Relaxed surfaces of BaTe (Fm-3m)

Miller indices refer to the conventional cell with roughly a = 7.0 Å. A slab's termination, or an adsorbate's site, needn't be the most stable one. Unless it was free, the lattice is the bulk crystal's, which may come from another functional.

A (100) slab (4 Ba and 4 Te atoms), relaxed in r2SCAN:
8
Lattice="4.9944 0 0 0 4.9944 0 0 0 26.3947" pbc="T T F"
Te 0 0 7.888
Ba 2.497 2.497 7.985
Ba 0 0 11.41
Te 2.497 2.497 11.441
Te 0 0 14.954
Ba 2.497 2.497 14.985
Ba 0 0 18.41
Te 2.497 2.497 18.507

A (110) slab (12 Ba and 12 Te atoms), relaxed in r2SCAN:
24
Lattice="7.0632 0 0 0 9.9888 0 0 0 30.7832" pbc="T T F"
Te 3.532 4.994 7.964
Ba 0 4.994 8.133
Te 0 2.543 10.422
Te 0 7.446 10.422
Ba 3.532 2.644 10.453
Ba 3.532 7.345 10.453
Ba 0 0 12.803
Te 3.532 0 12.801
Ba 0 4.994 12.948
Te 3.532 4.994 12.972
Te 0 2.443 15.392
Ba 3.532 2.434 15.392
Te 0 7.546 15.392
Ba 3.532 7.555 15.392
Ba 0 4.994 17.835
Te 3.532 4.994 17.811
Ba 0 0 17.98
Te 3.532 0 17.982
Ba 3.532 2.644 20.33
Ba 3.532 7.345 20.33
Te 0 2.543 20.362
Te 0 7.446 20.362
Ba 0 4.994 22.65
Te 3.532 4.994 22.819
